Relaxed structures: P21/m TiS3(10-1) on P-3m1 HfSe2(0001)

2 cells of TiS3(10-1) on 5 of HfSe2(0001), with [010] along [1-100]; the film is strained by −1.7% and −4.4% in the plane and +2.3% along its normal. The learned potential PET-MAD placed the film on the substrate, for up to three pairs of terminations. DFT then relaxed up to 6 Å on each side of the interface, with the rest of the substrate held and the rest of the film rigid, and the same atoms of each slab alone.

The interface (20 Hf, 60 S, 40 Se and 20 Ti atoms), relaxed in r2SCAN+rVV10:
140
Lattice="0 6.5034 0 -9.3869 -3.2517 0 0 0 60.48" pbc="T T F"
Se -7.512 -2.169 7.224
Se -5.635 1.083 7.224
Se -1.88 1.083 7.224
Se -3.757 4.334 7.224
Se -0.003 4.334 7.224
Hf -7.514 -0.006 8.779
Hf -3.759 -0.006 8.779
Hf -5.636 3.245 8.779
Hf -1.881 3.245 8.779
Hf -0.004 6.497 8.779
Se -5.634 -1.082 10.329
Se -7.511 2.17 10.329
Se -3.756 2.17 10.329
Se -0.002 2.17 10.329
Se -1.879 5.422 10.329
Se -7.51 -2.168 13.436
Se -5.632 1.084 13.436
Se -1.877 1.084 13.436
Se -3.755 4.336 13.436
Se 0 4.336 13.436
Hf -7.51 0 14.991
Hf -3.755 0 14.991
Hf 0 0 14.991
Hf -5.632 3.252 14.991
Hf -1.877 3.252 14.991
Se -5.632 -1.084 16.546
Se -7.51 2.168 16.546
Se -3.755 2.168 16.546
Se 0 2.168 16.546
Se -1.877 5.419 16.546
Se -7.51 -2.168 19.626
Se -5.632 1.084 19.626
Se -1.877 1.084 19.626
Se -3.755 4.336 19.626
Se 0 4.336 19.626
Hf -7.51 0 21.181
Hf -3.755 0 21.181
Hf 0 0 21.181
Hf -5.632 3.252 21.181
Hf -1.877 3.252 21.181
Se -5.632 -1.084 22.736
Se -7.51 2.168 22.736
Se -3.755 2.168 22.736
Se 0 2.168 22.736
Se -1.877 5.419 22.736
Se -7.504 -2.167 25.835
Se -9.373 1.074 25.833
Se -5.634 1.076 25.829
Se -1.861 1.077 25.826
Se -3.746 4.335 25.821
Hf -7.497 -0.005 27.4
Hf -3.744 -0.002 27.377
Hf -9.376 3.239 27.385
Hf -5.622 3.245 27.384
Hf -1.878 3.246 27.379
Se -5.608 -1.09 28.945
Se -3.751 2.164 28.918
Se -1.865 5.412 28.944
Se -9.384 -1.089 28.952
Se -7.503 2.167 28.955
S -3.278 0.568 31.94
S -3.281 3.824 31.939
S -0.023 0.569 32.118
S -0.029 3.809 32.104
S -6.01 -1.057 32.345
S -5.966 2.193 32.329
Ti -1.776 2.191 32.791
Ti -1.766 5.443 32.779
Ti -5.01 0.569 33.895
Ti -5.011 3.821 33.894
S -0.503 0.569 34.115
S -0.496 3.827 34.106
S -6.8 -1.058 34.226
S -6.811 2.193 34.188
S -3.378 -1.06 34.689
S -3.381 2.193 34.696
S -5.224 0.57 36.583
S -5.224 3.82 36.583
S -7.959 -1.017 36.997
S -1.791 0.56 36.974
S -7.959 2.235 36.997
S -1.791 3.812 36.974
Ti -3.58 -1.058 37.315
Ti -3.58 2.193 37.315
Ti -6.96 0.592 38.536
Ti -6.96 3.844 38.536
S -8.751 -1.026 38.875
S -2.581 0.551 38.851
S -8.751 2.225 38.875
S -2.581 3.802 38.851
S -5.336 -1.046 39.283
S -5.336 2.206 39.283
S -7.181 0.581 41.238
S -7.181 3.833 41.238
S -3.769 0.56 41.645
S -3.769 3.812 41.645
S -0.55 2.235 41.667
S -0.55 5.487 41.667
Ti -5.558 -1.058 41.985
Ti -5.558 2.193 41.985
Ti -8.938 -2.659 43.206
Ti -8.938 0.592 43.206
S -4.559 0.551 43.522
S -1.342 2.225 43.545
S -4.559 3.802 43.522
S -1.342 5.477 43.545
S -7.314 -1.046 43.953
S -7.314 2.206 43.953
S -9.159 -2.67 45.909
S -9.159 0.582 45.909
S -5.747 0.56 46.315
S -2.528 2.235 46.338
S -5.747 3.812 46.315
S -2.528 5.487 46.338
Ti -7.535 -1.058 46.656
Ti -7.535 2.193 46.656
Ti -1.529 0.592 47.876
Ti -1.529 3.844 47.876
S -3.32 -1.026 48.216
S -6.537 0.551 48.192
S -3.32 2.225 48.216
S -6.537 3.802 48.192
S -9.292 -1.046 48.624
S -9.292 2.206 48.624
S -1.729 0.588 50.507
S -1.729 3.84 50.507
S -7.713 -2.664 51.004
S -4.608 -1.04 51.044
S -7.713 0.588 51.004
S -4.608 2.212 51.044
Ti -0.122 2.213 51.321
Ti -0.122 5.465 51.321
Ti -3.354 0.59 52.382
Ti -3.354 3.841 52.382
S -8.537 -2.664 52.872
S -8.537 0.588 52.872
S -5.088 -1.032 53.048
S -5.088 2.22 53.048
S -1.868 2.216 53.268
S -1.868 5.467 53.268

The strained slab of P21/m TiS3(10-1) alone (60 S and 20 Ti atoms), relaxed in r2SCAN+rVV10:
80
Lattice="0 6.5034 0 -9.3869 -3.2517 0 0 0 34.56" pbc="T T F"
S -3.247 0.57 6.596
S -3.248 3.822 6.597
S -0.009 0.565 6.824
S -0.011 3.816 6.819
S -5.942 -1.058 7.01
S -5.942 2.193 7.01
Ti -1.762 2.192 7.481
Ti -1.762 5.444 7.481
Ti -4.986 0.568 8.569
Ti -4.987 3.82 8.569
S -0.49 0.572 8.815
S -0.487 3.824 8.812
S -6.786 -1.059 8.868
S -6.786 2.193 8.868
S -3.363 -1.06 9.379
S -3.363 2.192 9.379
S -5.204 0.569 11.263
S -5.204 3.82 11.263
S -7.936 -1.018 11.677
S -1.768 0.56 11.654
S -7.936 2.234 11.677
S -1.768 3.811 11.654
Ti -3.557 -1.059 11.994
Ti -3.557 2.193 11.994
Ti -6.937 0.592 13.215
Ti -6.937 3.843 13.215
S -2.558 0.55 13.531
S -2.558 3.802 13.531
S -8.729 -1.027 13.554
S -8.729 2.225 13.554
S -5.313 -1.046 13.962
S -5.313 2.205 13.962
S -7.158 0.581 15.918
S -7.158 3.833 15.918
S -3.746 0.56 16.325
S -0.527 2.234 16.347
S -3.746 3.811 16.325
S -0.527 5.486 16.347
Ti -5.535 -1.059 16.665
Ti -5.535 2.193 16.665
Ti -8.915 -2.66 17.886
Ti -8.915 0.592 17.886
S -4.536 0.55 18.202
S -1.319 2.225 18.225
S -4.536 3.802 18.202
S -1.319 5.476 18.225
S -7.291 -1.046 18.633
S -7.291 2.205 18.633
S -9.136 -2.671 20.589
S -9.136 0.581 20.589
S -5.724 0.56 20.995
S -2.505 2.234 21.017
S -5.724 3.811 20.995
S -2.505 5.486 21.017
Ti -7.513 -1.059 21.335
Ti -7.513 2.193 21.335
Ti -1.506 0.592 22.556
Ti -1.506 3.843 22.556
S -3.297 -1.027 22.895
S -6.514 0.55 22.872
S -3.297 2.225 22.895
S -6.514 3.802 22.872
S -9.269 -1.046 23.303
S -9.269 2.205 23.303
S -1.706 0.587 25.187
S -1.706 3.839 25.187
S -4.585 -1.041 25.724
S -7.69 0.587 25.683
S -4.585 2.211 25.724
S -7.69 3.839 25.683
Ti -0.099 2.212 26
Ti -0.099 5.464 26
Ti -3.332 0.589 27.061
Ti -3.332 3.841 27.061
S -8.514 -2.665 27.552
S -8.514 0.587 27.552
S -5.065 -1.033 27.728
S -5.065 2.219 27.728
S -1.845 2.215 27.948
S -1.845 5.467 27.948
